Computed properties of Zn4Sb3PI4 (Cm)

Zn4Sb3PI4 was built from ZnSbI (P21/m; itself a constructed crystal) by replacing 25% of the Sb by P in an ordered pattern.

VASP relaxed the cell in rev-vdW-DF2, with PBE PAW potentials (P, Zn, Sb, I), a 450 eV cutoff, Gaussian smearing of 0.02 eV. That geometry also served for the hybrid HSE06+D3(BJ) (VASP) and r2SCAN+D3(BJ) (VASP).

Computing times, on virtual CPUs of a shared Intel Xeon server
Method | k-points | One run
rev-vdW-DF2 (VASP) | 4×4×3 | 3.5 min on 4 CPUs
r2SCAN+D3(BJ) (VASP) | 4×4×3 | 9.4 min on 2 CPUs
PBE0 (VASP) | 3×3×2 | 6.1 min on 16 CPUs
HSE06+D3(BJ) (VASP) | 3×3×2 | 5.6 min on 16 CPUs
One run is the wall time to compute the 12-atom cell from scratch, at fixed geometry with those k-points, plus any analysis of its bands, orbitals and charges, which differs between methods.

Spin-orbit coupling is left out of the properties listed below, though the crystal holds I and Sb. The formation energy's elemental references include the I2 molecule and orthorhombic P. Optical values are for the mean permittivity over polarisations, from direct transitions, broadened by 0.1 eV or more, and lack excitons, local fields and phonons. They have a k-mesh of their own (6×6×4), which can leave them a few per cent off. For HSE06+D3(BJ) they come from the transitions of rev-vdW-DF2, all moved by the difference between the direct gaps, which can jump by a few tenths of an eV where that gap changes its k-point or its bands. The onset of absorption is not the band gap. In tests on known crystals, it was typically 23% too low in PBEsol and 8% too low in r2SCAN, but 9% too high with the hybrid HSE06.

The crystal is monoclinic (Cm). Its primitive cell in fractional coordinates:
a, b, c = 6.103, 6.103, 10.742 Å; α, β, γ = 98.9°, 98.9°, 84.55°
Zn 0.402 0.652 0.199
Zn 0.9467 0.1967 0.198
Zn 0.0746 0.8253 0.795
Zn 0.5753 0.3246 0.795
P 0.1458 0.3958 0.083
Sb 0.6495 0.8995 0.0989
Sb 0.3428 0.1195 0.9209
Sb 0.8695 0.5928 0.9209
I 0.2952 0.5452 0.6334
I 0.7697 0.0197 0.6338
I 0.2136 0.9653 0.361
I 0.7153 0.4636 0.361

Property | rev-vdW-DF2 | HSE06+D3(BJ) | r2SCAN+D3(BJ)
Band gap (eV) | 0.28 | 1.07 | 0.63
Formation energy (eV/atom) | −0.437 | n/a | n/a
Volume per atom (Å³) | 32.46 | n/a | n/a
Onset of strong absorption (10 per μm), in eV | 1.91 | 2.57 | 2.36

The rev-vdW-DF2 gap is so narrow that the bands may be crossed or inverted. PBE0 typically makes a semiconductor's gap 0.5 eV too wide. The hybrid PBE0 in the program VASP disagrees on the band gap, giving 1.69 eV. LDA in the program GPAW disagrees on the volume per atom, giving 30.01 Å³.